Relaxed structures: LaPtGa2

Films of LaPtGa2 were cut with (001) or (100) faces. Each has the bulk's composition, and bare surfaces. Indices refer to the conventional cell of the ordered crystal (Cmcm). The in-plane lattice was held at the bulk's, and all atoms relaxed.

The (001) surface of LaPtGa2 (Cmcm), 8.6 Å film, relaxed in r2SCAN:
16
Lattice="9.2415 -0.0345 0 -1.0356 4.2853 0 0 0 19.4225" pbc="T T F"
Ga 8.075 1.951 6.415
Ga 4.012 3.237 6.398
Pt 5.701 1.378 6.625
La 1.942 0.469 6.655
Pt 2.524 2.878 8.5
Ga 0.074 2.286 8.591
Ga 4.381 1.059 8.742
La 6.331 3.798 8.678
La 1.875 0.453 10.745
Ga 3.825 3.192 10.681
Ga 8.132 1.965 10.832
Pt 5.681 1.373 10.922
Pt 2.505 2.873 12.797
La 6.264 3.782 12.767
Ga 4.194 1.013 13.024
Ga 0.131 2.299 13.008

The (001) surface of LaPtGa2 (Cmcm), 8.6 Å film, relaxed in PBEsol:
16
Lattice="9.2181 0.0001 0 -1.0172 4.2092 0 0 0 19.4225" pbc="T T F"
Ga 8.08 1.953 6.412
Ga 3.971 3.187 6.4
Pt 5.7 1.378 6.625
La 1.935 0.468 6.698
Pt 2.511 2.834 8.518
Ga 0.077 2.246 8.62
La 6.305 3.751 8.648
Ga 4.377 1.058 8.741
Ga 3.824 3.152 10.681
La 1.896 0.458 10.774
Ga 8.124 1.963 10.803
Pt 5.69 1.375 10.904
La 6.266 3.742 12.725
Pt 2.5 2.832 12.797
Ga 4.229 1.022 13.023
Ga 0.121 2.257 13.011

The (100) surface of LaPtGa2 (Cmcm), 8.7 Å film, relaxed in r2SCAN:
32
Lattice="17.9496 0 0 0 4.3054 0 0 0 19.4959" pbc="T T F"
Ga 13.642 1.076 6.327
Ga 4.308 3.229 6.327
Pt 3.092 1.076 6.622
La 6.741 1.076 6.637
La 11.208 3.229 6.637
Pt 14.857 3.229 6.622
Ga 0.634 1.076 6.715
Ga 17.316 3.229 6.715
Ga 9.604 1.076 8.442
Ga 8.346 3.229 8.442
Pt 12.125 1.076 8.489
Pt 5.825 3.229 8.489
La 15.983 1.076 8.73
La 1.966 3.229 8.73
Ga 4.415 1.076 8.786
Ga 13.535 3.229 8.786
Ga 13.39 1.076 10.71
Ga 4.56 3.229 10.71
La 7.008 1.076 10.766
La 10.941 3.229 10.766
Pt 3.15 1.076 11.007
Pt 14.8 3.229 11.007
Ga 0.629 1.076 11.054
Ga 17.32 3.229 11.054
Ga 9.608 1.076 12.781
Ga 8.341 3.229 12.781
Pt 12.067 1.076 12.874
La 15.716 1.076 12.859
La 2.234 3.229 12.859
Pt 5.882 3.229 12.874
Ga 4.667 1.076 13.169
Ga 13.282 3.229 13.169

The (100) surface of LaPtGa2 (Cmcm), 8.7 Å film, relaxed in PBEsol:
32
Lattice="17.9203 0 0 0 4.2817 0 0 0 19.4959" pbc="T T F"
Ga 13.583 1.07 6.358
Ga 4.338 3.211 6.358
Pt 3.094 1.07 6.632
Pt 14.826 3.211 6.632
La 6.776 1.07 6.723
La 11.144 3.211 6.723
Ga 0.639 1.07 6.804
Ga 17.281 3.211 6.804
Pt 12.095 1.07 8.517
Pt 5.825 3.211 8.517
Ga 9.586 1.07 8.56
Ga 8.334 3.211 8.56
La 15.923 1.07 8.713
La 1.997 3.211 8.713
Ga 4.415 1.07 8.778
Ga 13.505 3.211 8.778
Ga 13.375 1.07 10.718
Ga 4.545 3.211 10.718
La 6.963 1.07 10.783
La 10.957 3.211 10.783
Ga 0.626 1.07 10.936
Ga 17.294 3.211 10.936
Pt 3.135 1.07 10.979
Pt 14.786 3.211 10.979
Ga 9.599 1.07 12.692
Ga 8.321 3.211 12.692
La 15.736 1.07 12.773
La 2.184 3.211 12.773
Pt 12.054 1.07 12.864
Pt 5.866 3.211 12.864
Ga 4.622 1.07 13.138
Ga 13.298 3.211 13.138
